Relaxed structures from a DFT study of a neutral N atom on C's site in H-covered diamond(001)-2×1

They can include metastable forms and reference structures, such as a clean host or a free molecule. Learned potentials proposed many of the starting structures, and made any amorphous part.

A slab (C223H32N, net moment 1 μB), relaxed in r2SCAN+rVV10 with the first 48 atoms held:
256
Lattice="10.0618 0 0 0 10.0618 0 0 0 25" pbc="T T F"
H 1.184 0 6
H 3.847 0 6
H 6.215 0 6
H 8.878 0 6
H 1.184 2.515 6
H 3.847 2.515 6
H 6.215 2.515 6
H 8.878 2.515 6
H 1.184 5.031 6
H 3.847 5.031 6
H 6.215 5.031 6
H 8.878 5.031 6
H 1.184 7.546 6
H 3.847 7.546 6
H 6.215 7.546 6
H 8.878 7.546 6
C 0.8 0 7.01
C 4.231 0 7.01
C 5.831 0 7.01
C 9.262 0 7.01
C 0.8 2.515 7.01
C 4.231 2.515 7.01
C 5.831 2.515 7.01
C 9.262 2.515 7.01
C 0.8 5.031 7.01
C 4.231 5.031 7.01
C 5.831 5.031 7.01
C 9.262 5.031 7.01
C 0.8 7.546 7.01
C 4.231 7.546 7.01
C 5.831 7.546 7.01
C 9.262 7.546 7.01
C 1.258 1.258 7.785
C 3.773 1.258 7.785
C 6.289 1.258 7.785
C 8.804 1.258 7.785
C 1.258 3.773 7.785
C 3.773 3.773 7.785
C 6.289 3.773 7.785
C 8.804 3.773 7.785
C 1.258 6.289 7.785
C 3.773 6.289 7.785
C 6.289 6.289 7.785
C 8.804 6.289 7.785
C 1.258 8.804 7.785
C 3.773 8.804 7.785
C 6.289 8.804 7.785
C 8.804 8.804 7.785
C 2.515 1.258 8.624
C 7.546 1.258 8.624
C 2.515 3.773 8.623
C 7.546 3.773 8.624
C 2.515 6.289 8.623
C 7.546 6.289 8.623
C 2.515 8.805 8.623
C 7.546 8.805 8.624
C 0 1.257 8.782
C 5.031 1.257 8.782
C 0 3.773 8.782
C 5.031 3.773 8.782
C 0 6.289 8.781
C 5.031 6.289 8.781
C 0 8.805 8.781
C 5.031 8.805 8.781
C 2.515 0 9.547
C 7.546 0.001 9.548
C 2.515 2.515 9.547
C 7.546 2.514 9.547
C 2.515 5.031 9.545
C 7.546 5.03 9.546
C 2.515 7.548 9.545
C 7.546 7.548 9.545
C 0 0 9.634
C 5.031 0 9.634
C 0 2.514 9.633
C 5.031 2.514 9.633
C 0 5.03 9.632
C 5.031 5.03 9.632
C -0.001 7.547 9.632
C 5.031 7.547 9.632
C 1.269 0 10.482
C 3.762 0 10.482
C 6.3 0 10.483
C 8.793 0 10.483
C 1.269 2.514 10.481
C 3.762 2.514 10.481
C 6.3 2.514 10.482
C 8.793 2.514 10.482
C 1.269 5.031 10.479
C 3.762 5.031 10.479
C 6.301 5.03 10.48
C 8.792 5.03 10.48
C 1.269 7.548 10.479
C 3.762 7.548 10.479
C 6.301 7.548 10.48
C 8.792 7.548 10.48
C 1.271 1.257 11.373
C 3.76 1.257 11.373
C 6.301 1.257 11.374
C 8.792 1.257 11.374
C 1.27 3.772 11.368
C 3.761 3.772 11.368
C 6.302 3.77 11.37
C 8.791 3.77 11.37
C 1.269 6.291 11.365
C 3.761 6.291 11.365
C 6.303 6.29 11.367
C 8.79 6.29 11.367
C 1.271 8.805 11.371
C 3.76 8.805 11.371
C 6.301 8.805 11.371
C 8.791 8.805 11.371
C 5.035 6.292 12.25
C 10.058 6.292 12.25
C 0.003 1.258 12.264
C 2.515 1.256 12.266
C 5.028 1.258 12.264
C 7.546 1.255 12.266
C 0 3.772 12.256
C 2.515 3.773 12.258
C 5.031 3.772 12.256
C 7.546 3.769 12.263
C 2.515 6.293 12.254
C 7.546 6.286 12.261
C 0.001 8.805 12.259
C 2.515 8.806 12.264
C 5.03 8.805 12.259
C 7.546 8.803 12.264
C 2.515 2.513 13.148
C 2.515 5.037 13.13
C 5.036 5.036 13.139
C 7.546 5.024 13.146
C 10.056 5.036 13.139
C 2.515 7.548 13.144
C 5.032 7.546 13.15
C 7.546 7.542 13.146
C 10.061 7.546 13.15
C 0.003 0 13.16
C 2.515 0 13.153
C 5.028 0 13.16
C 0.004 2.516 13.16
C 5.027 2.516 13.16
C 7.546 2.511 13.15
C 7.546 10.059 13.15
C 6.3 2.508 14.044
C 8.793 2.508 14.044
C 1.26 5.046 14.012
C 3.771 5.046 14.012
C 6.301 5.024 14.037
C 8.792 5.024 14.037
C 1.27 7.549 14.036
C 3.76 7.549 14.036
C 6.303 7.54 14.038
C 8.79 7.54 14.038
C 6.302 10.056 14.044
C 8.791 10.056 14.044
C 1.276 0.002 14.051
C 3.755 0.002 14.051
C 1.286 2.518 14.052
C 3.745 2.518 14.052
C 6.3 1.249 14.935
C 8.793 1.249 14.935
C 1.287 3.807 14.901
C 3.744 3.807 14.901
C 6.293 3.762 14.929
C 8.8 3.762 14.929
C 1.268 6.292 14.918
C 3.763 6.292 14.918
C 6.303 6.278 14.926
C 8.79 6.278 14.926
C 1.272 8.8 14.934
C 3.759 8.8 14.934
C 6.302 8.794 14.929
C 8.791 8.794 14.929
C 1.28 1.258 14.956
C 3.751 1.258 14.956
N 2.515 3.918 15.725
C 0.004 1.246 15.779
C 5.027 1.246 15.779
C 0.024 3.76 15.772
C 5.007 3.76 15.772
C 0 6.277 15.761
C 5.031 6.277 15.761
C -0.001 8.792 15.769
C 5.032 8.792 15.769
C 2.515 1.229 15.933
C 7.546 1.245 15.876
C 7.546 3.76 15.875
C 2.515 6.297 15.863
C 7.546 6.273 15.871
C 2.515 8.785 15.884
C 7.546 8.788 15.871
C 0.019 2.493 16.633
C 5.012 2.493 16.633
C 0.003 5.012 16.611
C 5.028 5.012 16.611
C -0.001 7.53 16.615
C 5.032 7.53 16.615
C 5.035 10.043 16.628
C 10.058 10.043 16.628
C 2.515 5.025 16.741
C 7.546 2.503 16.8
C 7.546 5.014 16.799
C 2.515 7.534 16.797
C 7.546 7.524 16.798
C 2.515 10.019 16.824
C 7.546 10.039 16.796
C 2.515 2.265 17.048
C 6.2 2.497 17.611
C 8.893 2.497 17.611
C 1.176 4.994 17.583
C 3.855 4.994 17.583
C 6.195 5.009 17.606
C 8.898 5.009 17.606
C 1.168 7.523 17.605
C 3.863 7.523 17.605
C 6.199 7.522 17.606
C 8.893 7.522 17.606
C 1.152 10.03 17.635
C 3.879 10.03 17.635
C 6.212 10.036 17.608
C 8.88 10.036 17.608
C 1.168 2.459 17.673
C 3.862 2.459 17.673
C 5.88 1.227 18.427
C 9.213 1.227 18.427
C 0.818 3.749 18.429
C 4.213 3.749 18.429
C 5.84 3.754 18.422
C 9.253 3.754 18.422
C 0.828 6.258 18.401
C 4.203 6.258 18.401
C 5.832 6.262 18.413
C 9.261 6.262 18.413
C 0.799 8.769 18.427
C 4.232 8.769 18.427
C 5.854 8.775 18.42
C 9.238 8.775 18.42
C 0.751 1.211 18.473
C 4.28 1.211 18.473
H 6.346 1.23 19.418
H 8.747 1.23 19.418
H 1.241 3.792 19.438
H 3.791 3.792 19.438
H 6.274 3.762 19.427
H 8.819 3.762 19.427
H 1.262 6.252 19.406
H 3.769 6.252 19.406
H 6.252 6.261 19.424
H 8.841 6.261 19.424
H 1.225 8.763 19.436
H 3.806 8.763 19.436
H 6.29 8.772 19.424
H 8.803 8.772 19.424
H 1.17 1.197 19.484
H 3.861 1.197 19.484

A slab (C223H32N, net moment 1 μB), relaxed in r2SCAN+rVV10 with the first 48 atoms held:
256
Lattice="10.0618 0 0 0 10.0618 0 0 0 25" pbc="T T F"
H 1.184 0 6
H 3.847 0 6
H 6.215 0 6
H 8.878 0 6
H 1.184 2.515 6
H 3.847 2.515 6
H 6.215 2.515 6
H 8.878 2.515 6
H 1.184 5.031 6
H 3.847 5.031 6
H 6.215 5.031 6
H 8.878 5.031 6
H 1.184 7.546 6
H 3.847 7.546 6
H 6.215 7.546 6
H 8.878 7.546 6
C 0.8 0 7.01
C 4.231 0 7.01
C 5.831 0 7.01
C 9.262 0 7.01
C 0.8 2.515 7.01
C 4.231 2.515 7.01
C 5.831 2.515 7.01
C 9.262 2.515 7.01
C 0.8 5.031 7.01
C 4.231 5.031 7.01
C 5.831 5.031 7.01
C 9.262 5.031 7.01
C 0.8 7.546 7.01
C 4.231 7.546 7.01
C 5.831 7.546 7.01
C 9.262 7.546 7.01
C 1.258 1.258 7.785
C 3.773 1.258 7.785
C 6.289 1.258 7.785
C 8.804 1.258 7.785
C 1.258 3.773 7.785
C 3.773 3.773 7.785
C 6.289 3.773 7.785
C 8.804 3.773 7.785
C 1.258 6.289 7.785
C 3.773 6.289 7.785
C 6.289 6.289 7.785
C 8.804 6.289 7.785
C 1.258 8.804 7.785
C 3.773 8.804 7.785
C 6.289 8.804 7.785
C 8.804 8.804 7.785
C 2.515 1.258 8.623
C 7.547 1.258 8.623
C 2.515 3.774 8.624
C 7.546 3.774 8.624
C 2.515 6.289 8.624
C 7.546 6.289 8.624
C 2.515 8.804 8.623
C 7.547 8.804 8.623
C 0 1.258 8.781
C 5.031 1.258 8.781
C 0 3.774 8.782
C 5.031 3.773 8.781
C 0 6.289 8.782
C 5.031 6.289 8.782
C 0 8.803 8.782
C 5.031 8.804 8.781
C 2.515 -0.001 9.545
C 7.547 -0.001 9.545
C 2.515 2.516 9.546
C 7.547 2.516 9.546
C 2.515 5.032 9.547
C 7.546 5.032 9.547
C 2.515 7.546 9.547
C 7.546 7.546 9.547
C 0 -0.001 9.632
C 5.031 -0.001 9.632
C 0 2.517 9.633
C 5.031 2.516 9.632
C 0 5.032 9.634
C 5.031 5.031 9.633
C 0 7.545 9.634
C 5.031 7.546 9.633
C 1.268 -0.001 10.479
C 3.761 -0.001 10.479
C 6.301 -0.001 10.479
C 8.793 -0.001 10.479
C 1.269 2.517 10.481
C 3.761 2.516 10.48
C 6.3 2.516 10.48
C 8.793 2.517 10.481
C 1.269 5.032 10.482
C 3.762 5.032 10.481
C 6.3 5.032 10.481
C 8.792 5.032 10.482
C 1.27 7.546 10.482
C 3.762 7.546 10.482
C 6.3 7.546 10.482
C 8.792 7.546 10.482
C 1.269 1.257 11.367
C 3.759 1.256 11.366
C 6.303 1.256 11.366
C 8.793 1.257 11.367
C 1.271 3.776 11.371
C 3.76 3.774 11.369
C 6.301 3.774 11.369
C 8.791 3.776 11.371
C 1.272 6.288 11.374
C 3.761 6.289 11.373
C 6.301 6.289 11.373
C 8.79 6.288 11.374
C 1.27 8.804 11.37
C 3.76 8.804 11.37
C 6.302 8.804 11.37
C 8.792 8.804 11.37
C 0 1.259 12.256
C 2.512 1.255 12.256
C 5.031 1.255 12.251
C 7.549 1.255 12.256
C 0 3.777 12.259
C 2.516 3.774 12.263
C 5.031 3.773 12.256
C 7.545 3.774 12.263
C 0 6.29 12.261
C 2.519 6.288 12.268
C 5.031 6.29 12.261
C 7.543 6.288 12.268
C 0 8.805 12.258
C 2.515 8.804 12.261
C 5.031 8.803 12.257
C 7.547 8.804 12.261
C 2.513 0 13.142
C 5.031 -0.001 13.149
C 7.548 0 13.142
C 2.51 2.512 13.137
C 5.031 2.511 13.14
C 7.552 2.512 13.137
C 2.517 7.548 13.149
C 7.545 7.548 13.149
C 0 0.002 13.151
C 0 2.52 13.152
C 0 5.035 13.156
C 2.521 5.029 13.156
C 5.031 5.032 13.157
C 7.541 5.029 13.156
C 0 7.549 13.154
C 5.031 7.548 13.156
C 1.271 0.004 14.037
C 8.79 0.004 14.037
C 1.273 2.52 14.037
C 3.75 2.503 14.02
C 6.312 2.503 14.02
C 8.789 2.52 14.037
C 1.275 5.036 14.044
C 8.786 5.036 14.044
C 3.759 7.549 14.044
C 6.303 7.549 14.044
C 1.273 7.551 14.041
C 8.789 7.551 14.041
C 3.756 10.06 14.033
C 6.306 10.06 14.033
C 3.776 5.031 14.056
C 6.286 5.031 14.056
C 1.271 1.263 14.926
C 3.755 1.252 14.918
C 6.307 1.252 14.918
C 8.791 1.263 14.926
C 3.775 3.744 14.917
C 6.287 3.744 14.917
C 1.279 3.781 14.928
C 8.783 3.781 14.928
C 1.274 6.297 14.933
C 3.764 6.298 14.944
C 6.298 6.298 14.944
C 8.788 6.297 14.933
C 1.272 8.811 14.929
C 3.759 8.81 14.93
C 6.303 8.81 14.93
C 8.79 8.811 14.929
N 5.031 3.615 15.663
C 5.031 1.242 15.752
C 0 1.265 15.764
C 0 3.781 15.767
C 0 6.297 15.768
C 5.031 6.339 15.792
C 0 8.812 15.766
C 5.031 8.827 15.77
C 2.513 1.264 15.868
C 7.549 1.264 15.868
C 2.533 3.782 15.883
C 7.529 3.782 15.883
C 2.518 6.301 15.882
C 7.543 6.301 15.882
C 2.515 8.814 15.876
C 7.547 8.814 15.876
C 0 0.009 16.617
C 5.031 0.012 16.61
C 0 2.524 16.616
C 5.031 2.498 16.574
C 0 5.04 16.617
C 0 7.556 16.619
C 5.031 7.598 16.632
C 5.031 5.244 16.739
C 2.514 0.014 16.798
C 7.548 0.014 16.798
C 2.516 2.527 16.794
C 7.545 2.527 16.794
C 2.524 5.052 16.809
C 7.537 5.052 16.809
C 2.516 7.564 16.809
C 7.546 7.564 16.809
C 1.168 0.011 17.608
C 3.863 0.026 17.602
C 6.199 0.026 17.602
C 8.894 0.011 17.608
C 1.169 2.526 17.608
C 3.865 2.544 17.577
C 6.196 2.544 17.577
C 8.893 2.526 17.608
C 1.169 5.042 17.609
C 8.893 5.042 17.609
C 3.862 5.086 17.641
C 6.2 5.086 17.641
C 1.167 7.558 17.611
C 3.862 7.583 17.629
C 6.2 7.583 17.629
C 8.895 7.558 17.611
C 0.812 1.269 18.418
C 4.222 1.292 18.394
C 5.84 1.292 18.394
C 9.25 1.269 18.418
C 0.812 3.784 18.418
C 4.228 3.796 18.398
C 5.833 3.796 18.398
C 9.249 3.784 18.418
C 0.811 6.299 18.421
C 9.251 6.299 18.421
C 0.811 8.816 18.421
C 4.218 8.846 18.427
C 5.844 8.846 18.427
C 9.251 8.816 18.421
C 4.211 6.342 18.48
C 5.851 6.342 18.48
H 1.241 1.268 19.425
H 3.791 1.31 19.399
H 6.27 1.31 19.399
H 8.821 1.268 19.425
H 1.241 3.783 19.425
H 3.8 3.76 19.405
H 6.262 3.76 19.405
H 8.82 3.783 19.425
H 1.243 6.298 19.426
H 8.819 6.298 19.426
H 1.242 8.815 19.427
H 8.82 8.815 19.427
H 3.792 8.853 19.435
H 6.27 8.853 19.435
H 3.784 6.39 19.497
H 6.278 6.39 19.497

A slab (C223H32N, net moment 1 μB), relaxed in r2SCAN+rVV10 with the first 48 atoms held:
256
Lattice="10.0618 0 0 0 10.0618 0 0 0 25" pbc="T T F"
H 1.184 0 6
H 3.847 0 6
H 6.215 0 6
H 8.878 0 6
H 1.184 2.515 6
H 3.847 2.515 6
H 6.215 2.515 6
H 8.878 2.515 6
H 1.184 5.031 6
H 3.847 5.031 6
H 6.215 5.031 6
H 8.878 5.031 6
H 1.184 7.546 6
H 3.847 7.546 6
H 6.215 7.546 6
H 8.878 7.546 6
C 0.8 0 7.01
C 4.231 0 7.01
C 5.831 0 7.01
C 9.262 0 7.01
C 0.8 2.515 7.01
C 4.231 2.515 7.01
C 5.831 2.515 7.01
C 9.262 2.515 7.01
C 0.8 5.031 7.01
C 4.231 5.031 7.01
C 5.831 5.031 7.01
C 9.262 5.031 7.01
C 0.8 7.546 7.01
C 4.231 7.546 7.01
C 5.831 7.546 7.01
C 9.262 7.546 7.01
C 1.258 1.258 7.785
C 3.773 1.258 7.785
C 6.289 1.258 7.785
C 8.804 1.258 7.785
C 1.258 3.773 7.785
C 3.773 3.773 7.785
C 6.289 3.773 7.785
C 8.804 3.773 7.785
C 1.258 6.289 7.785
C 3.773 6.289 7.785
C 6.289 6.289 7.785
C 8.804 6.289 7.785
C 1.258 8.804 7.785
C 3.773 8.804 7.785
C 6.289 8.804 7.785
C 8.804 8.804 7.785
C 2.515 1.257 8.623
C 7.546 1.257 8.623
C 2.515 3.773 8.623
C 7.546 3.773 8.623
C 2.515 6.289 8.623
C 7.546 6.289 8.623
C 2.515 8.804 8.623
C 7.546 8.804 8.623
C 0 1.258 8.781
C 5.031 1.257 8.781
C 0 3.773 8.781
C 5.031 3.773 8.781
C 0.001 6.289 8.782
C 5.031 6.289 8.781
C 0.001 8.804 8.782
C 5.031 8.804 8.781
C 2.515 0 9.546
C 7.546 0.001 9.547
C 2.515 2.515 9.545
C 7.547 2.515 9.545
C 2.515 5.031 9.546
C 7.546 5.03 9.547
C 2.515 7.546 9.546
C 7.547 7.546 9.546
C 0 0.001 9.634
C 5.031 0 9.633
C 0 2.515 9.633
C 5.031 2.515 9.632
C 0 5.03 9.634
C 5.031 5.031 9.633
C 0 7.546 9.633
C 5.031 7.546 9.633
C 1.271 0 10.482
C 6.299 0 10.482
C 8.793 0 10.481
C 1.269 2.515 10.48
C 3.762 2.515 10.479
C 6.3 2.515 10.48
C 8.793 2.515 10.48
C 1.271 5.031 10.482
C 3.762 5.032 10.48
C 6.299 5.031 10.482
C 8.793 5.031 10.481
C 1.269 7.546 10.48
C 3.762 7.546 10.48
C 6.3 7.546 10.48
C 8.793 7.546 10.481
C 3.762 10.06 10.48
C 1.269 1.26 11.371
C 3.76 1.258 11.367
C 6.303 1.26 11.37
C 8.791 1.258 11.369
C 1.269 3.77 11.371
C 3.76 3.773 11.367
C 6.303 3.771 11.37
C 8.791 3.773 11.369
C 1.27 6.289 11.371
C 3.76 6.289 11.37
C 6.302 6.289 11.37
C 8.791 6.288 11.37
C 1.27 8.804 11.37
C 3.76 8.803 11.369
C 6.302 8.804 11.37
C 8.791 8.804 11.37
C -0.001 1.257 12.258
C 2.521 1.254 12.264
C 5.025 1.254 12.259
C 7.547 1.257 12.262
C -0.001 3.774 12.258
C 2.521 3.777 12.264
C 5.026 3.777 12.259
C 7.547 3.774 12.262
C -0.001 6.289 12.258
C 2.515 6.29 12.261
C 5.031 6.29 12.257
C 7.546 6.289 12.262
C 0 8.803 12.258
C 2.515 8.803 12.261
C 5.03 8.803 12.256
C 7.546 8.803 12.262
C 7.547 -0.001 13.146
C 0 2.515 13.149
C 2.504 2.515 13.139
C 5.045 2.515 13.141
C 7.546 2.515 13.143
C 2.513 5.033 13.147
C 7.547 5.032 13.146
C 2.514 7.546 13.146
C 7.546 7.546 13.146
C 2.513 10.06 13.147
C 10.06 -0.001 13.153
C 5.033 5.033 13.153
C 10.061 5.031 13.153
C -0.001 7.546 13.153
C 5.031 7.546 13.153
C 5.032 10.06 13.153
C 3.758 0.001 14.033
C 8.789 -0.001 14.04
C 1.273 2.515 14.046
N 3.756 2.516 14.039
C 6.302 2.516 14.046
C 8.789 2.515 14.042
C 1.27 5.032 14.04
C 3.758 5.03 14.033
C 6.304 5.032 14.039
C 8.789 5.031 14.04
C 1.271 7.546 14.039
C 3.758 7.546 14.037
C 6.303 7.546 14.039
C 8.789 7.546 14.039
C 1.27 10.06 14.04
C 6.304 10.06 14.039
C 3.759 1.244 14.939
C 1.269 1.256 14.929
C 6.304 1.256 14.928
C 8.789 1.257 14.929
C 1.269 3.775 14.929
C 3.759 3.787 14.939
C 6.304 3.775 14.929
C 8.789 3.774 14.929
C 1.27 6.289 14.929
C 3.758 6.289 14.932
C 6.303 6.29 14.929
C 8.789 6.289 14.929
C 1.27 8.803 14.929
C 3.758 8.804 14.932
C 6.303 8.803 14.929
C 8.789 8.804 14.929
C 5.033 1.264 15.764
C 10.06 1.258 15.767
C 5.033 3.768 15.764
C 10.06 3.773 15.768
C 5.03 6.289 15.766
C 10.061 6.289 15.767
C 5.03 8.804 15.765
C 10.06 8.804 15.767
C 2.51 1.263 15.874
C 7.547 1.258 15.877
C 2.51 3.768 15.874
C 7.547 3.773 15.877
C 2.514 6.289 15.875
C 7.546 6.289 15.876
C 2.514 8.804 15.875
C 7.546 8.804 15.876
C 10.06 0 16.617
C 5.029 2.516 16.619
C 10.06 2.515 16.618
C 5.026 5.033 16.616
C 10.061 5.031 16.617
C -0.001 7.547 16.618
C 5.029 7.547 16.618
C 5.026 10.06 16.616
C 7.545 0 16.802
C 2.514 2.515 16.805
C 7.546 2.516 16.803
C 2.516 5.033 16.801
C 7.545 5.031 16.802
C 2.515 7.547 16.803
C 7.546 7.546 16.803
C 2.516 10.06 16.801
C 1.166 0.002 17.608
C 3.862 0 17.609
C 6.196 0.002 17.607
C 8.894 0 17.61
C 1.165 2.516 17.61
C 3.862 2.516 17.611
C 6.197 2.516 17.61
C 8.894 2.516 17.611
C 1.166 5.03 17.608
C 3.862 5.031 17.609
C 6.196 5.03 17.607
C 8.895 5.031 17.611
C 1.167 7.547 17.609
C 3.862 7.547 17.609
C 6.197 7.547 17.609
C 8.895 7.546 17.61
C 0.811 1.258 18.421
C 4.218 1.258 18.421
C 5.839 1.258 18.42
C 9.251 1.258 18.422
C 0.811 3.774 18.421
C 4.218 3.774 18.421
C 5.839 3.773 18.42
C 9.251 3.774 18.422
C 0.812 6.289 18.42
C 4.218 6.289 18.42
C 5.839 6.288 18.419
C 9.252 6.289 18.422
C 0.812 8.805 18.42
C 4.218 8.804 18.42
C 5.839 8.805 18.419
C 9.252 8.805 18.421
H 1.237 1.258 19.429
H 3.792 1.258 19.428
H 6.265 1.258 19.427
H 8.827 1.258 19.43
H 1.237 3.773 19.429
H 3.792 3.774 19.429
H 6.266 3.773 19.427
H 8.827 3.773 19.431
H 1.238 6.287 19.428
H 3.793 6.287 19.428
H 6.266 6.285 19.426
H 8.828 6.288 19.43
H 1.238 8.806 19.428
H 3.792 8.807 19.428
H 6.266 8.809 19.426
H 8.828 8.805 19.43

A slab (C223H32N, net moment 1 μB), relaxed in r2SCAN+rVV10 with the first 48 atoms held:
256
Lattice="10.0618 0 0 0 10.0618 0 0 0 25" pbc="T T F"
H 1.184 0 6
H 3.847 0 6
H 6.215 0 6
H 8.878 0 6
H 1.184 2.515 6
H 3.847 2.515 6
H 6.215 2.515 6
H 8.878 2.515 6
H 1.184 5.031 6
H 3.847 5.031 6
H 6.215 5.031 6
H 8.878 5.031 6
H 1.184 7.546 6
H 3.847 7.546 6
H 6.215 7.546 6
H 8.878 7.546 6
C 0.8 0 7.01
C 4.231 0 7.01
C 5.831 0 7.01
C 9.262 0 7.01
C 0.8 2.515 7.01
C 4.231 2.515 7.01
C 5.831 2.515 7.01
C 9.262 2.515 7.01
C 0.8 5.031 7.01
C 4.231 5.031 7.01
C 5.831 5.031 7.01
C 9.262 5.031 7.01
C 0.8 7.546 7.01
C 4.231 7.546 7.01
C 5.831 7.546 7.01
C 9.262 7.546 7.01
C 1.258 1.258 7.785
C 3.773 1.258 7.785
C 6.289 1.258 7.785
C 8.804 1.258 7.785
C 1.258 3.773 7.785
C 3.773 3.773 7.785
C 6.289 3.773 7.785
C 8.804 3.773 7.785
C 1.258 6.289 7.785
C 3.773 6.289 7.785
C 6.289 6.289 7.785
C 8.804 6.289 7.785
C 1.258 8.804 7.785
C 3.773 8.804 7.785
C 6.289 8.804 7.785
C 8.804 8.804 7.785
C 2.515 1.258 8.622
C 7.547 1.258 8.623
C 2.515 3.774 8.624
C 7.546 3.774 8.624
C 2.515 6.289 8.624
C 7.546 6.288 8.625
C 2.515 8.803 8.622
C 7.547 8.804 8.623
C 0 1.258 8.781
C 5.031 1.258 8.78
C 0 3.774 8.782
C 5.031 3.774 8.782
C 0.001 6.288 8.783
C 5.031 6.289 8.782
C 5.031 8.803 8.78
C 10.061 8.804 8.781
C 7.548 -0.001 9.544
C 2.515 2.516 9.546
C 7.547 2.518 9.547
C 2.516 5.031 9.549
C 7.546 5.031 9.55
C 2.515 7.546 9.547
C 7.546 7.546 9.547
C 2.514 10.06 9.543
C 10.06 -0.001 9.63
C 0 2.518 9.634
C 5.031 2.516 9.632
C 0.001 5.031 9.637
C 5.03 5.031 9.635
C 0 7.546 9.634
C 5.031 7.546 9.633
C 5.032 10.06 9.629
C 8.793 0.002 10.481
C 1.27 2.516 10.481
C 3.761 2.515 10.478
C 6.3 2.516 10.48
C 8.793 2.519 10.483
C 1.272 5.031 10.487
C 3.762 5.032 10.484
C 6.297 5.031 10.486
C 8.793 5.033 10.484
C 1.269 7.546 10.481
C 3.761 7.546 10.481
C 6.3 7.546 10.481
C 8.792 7.548 10.482
C 1.265 10.059 10.475
C 3.761 10.058 10.474
C 6.305 10.059 10.474
C 1.265 1.253 11.359
C 3.76 1.251 11.356
C 6.308 1.252 11.358
C 8.792 1.263 11.371
C 1.276 3.771 11.38
C 3.761 3.774 11.372
C 6.297 3.771 11.378
C 8.791 3.778 11.374
C 1.271 6.291 11.375
C 3.76 6.29 11.374
C 6.299 6.29 11.375
C 8.791 6.293 11.373
C 1.269 8.805 11.368
C 3.76 8.803 11.368
C 6.303 8.804 11.368
C 8.791 8.808 11.37
C 2.505 1.244 12.24
C 5.043 1.242 12.233
C 0.001 1.264 12.257
C 7.546 1.263 12.261
C 0.003 3.78 12.263
C 2.531 3.771 12.277
C 5.016 3.77 12.27
C 7.543 3.78 12.267
C 0 6.295 12.261
C 2.516 6.291 12.268
C 5.028 6.289 12.264
C 7.545 6.294 12.266
C -0.001 8.81 12.258
C 2.513 8.803 12.259
C 5.033 8.802 12.254
C 7.547 8.809 12.262
C 7.547 0.008 13.146
C 2.535 2.482 13.128
C 5.018 2.479 13.129
C 7.539 2.525 13.146
C 2.515 7.553 13.149
C 7.546 7.555 13.148
C 2.511 10.058 13.139
C 5.035 10.057 13.144
C 0 0.009 13.152
C 0.009 2.526 13.154
C 0.001 5.041 13.158
C 2.519 5.037 13.162
C 5.022 5.035 13.17
C 7.543 5.04 13.151
C -0.001 7.555 13.155
C 5.03 7.552 13.155
N 3.77 2.348 13.906
C 1.272 0.01 14.038
C 6.304 0.009 14.037
C 8.79 0.013 14.039
C 1.295 2.527 14.048
C 6.285 2.524 14.044
C 8.79 2.529 14.043
C 1.274 5.045 14.047
C 6.298 5.044 14.045
C 8.788 5.044 14.044
C 1.271 7.559 14.043
C 3.758 7.568 14.045
C 6.303 7.558 14.042
C 8.789 7.559 14.042
C 3.759 10.048 14.032
C 3.753 5.071 14.071
C 1.274 1.275 14.927
C 3.764 1.25 14.883
C 6.301 1.273 14.926
C 8.79 1.274 14.928
C 1.283 3.796 14.938
C 6.286 3.793 14.933
C 8.789 3.791 14.933
C 1.271 6.308 14.937
C 3.758 6.335 14.939
C 6.301 6.307 14.936
C 8.789 6.305 14.934
C 1.27 8.82 14.93
C 3.758 8.815 14.928
C 6.302 8.82 14.929
C 8.789 8.82 14.93
C 3.745 3.999 15.087
C 5.025 1.291 15.748
C 0.001 1.279 15.765
C 0.002 3.794 15.77
C 5.024 3.825 15.793
C 5.034 6.32 15.78
C 10.06 6.309 15.773
C 5.03 8.826 15.766
C 10.06 8.823 15.768
C 2.519 1.293 15.856
C 7.545 1.278 15.872
C 2.516 3.832 15.906
C 7.54 3.793 15.877
C 2.511 6.322 15.891
C 7.545 6.309 15.88
C 2.514 8.827 15.876
C 7.545 8.824 15.875
C -0.001 0.023 16.615
C 5.023 0.03 16.607
C 0 2.538 16.618
C 5.021 2.549 16.612
C 0 5.055 16.627
C 5.032 7.576 16.627
C 10.059 7.569 16.622
C 5.047 5.074 16.652
C 2.519 0.03 16.791
C 7.544 0.024 16.798
C 7.543 2.537 16.8
C 2.521 2.55 16.8
C 2.498 5.077 16.844
C 7.545 5.055 16.81
C 2.511 7.576 16.811
C 7.545 7.572 16.804
C 1.168 0.029 17.604
C 3.861 0.031 17.602
C 6.195 0.032 17.6
C 8.892 0.025 17.607
C 1.169 2.542 17.609
C 3.861 2.545 17.61
C 6.195 2.542 17.605
C 8.891 2.538 17.609
C 1.158 5.067 17.636
C 3.864 5.068 17.639
C 6.209 5.069 17.638
C 8.89 5.055 17.613
C 1.162 7.574 17.619
C 3.863 7.577 17.619
C 6.201 7.579 17.617
C 8.889 7.572 17.612
C 0.812 1.284 18.417
C 4.217 1.286 18.415
C 5.839 1.286 18.413
C 9.249 1.282 18.418
C 0.806 3.798 18.429
C 4.221 3.8 18.432
C 5.845 3.798 18.429
C 9.245 3.795 18.422
C 0.794 6.321 18.439
C 4.223 6.326 18.443
C 5.851 6.329 18.444
C 9.237 6.317 18.426
C 0.81 8.835 18.419
C 4.218 8.839 18.418
C 5.841 8.842 18.417
C 9.247 8.832 18.42
H 1.242 1.28 19.423
H 3.787 1.28 19.422
H 6.272 1.282 19.419
H 8.82 1.28 19.425
H 1.232 3.787 19.438
H 3.795 3.784 19.44
H 6.274 3.778 19.436
H 8.811 3.792 19.427
H 1.219 6.327 19.447
H 8.796 6.317 19.428
H 1.239 8.839 19.427
H 3.789 8.848 19.425
H 8.818 8.835 19.427
H 6.272 8.853 19.423
H 3.795 6.338 19.451
H 6.279 6.348 19.452
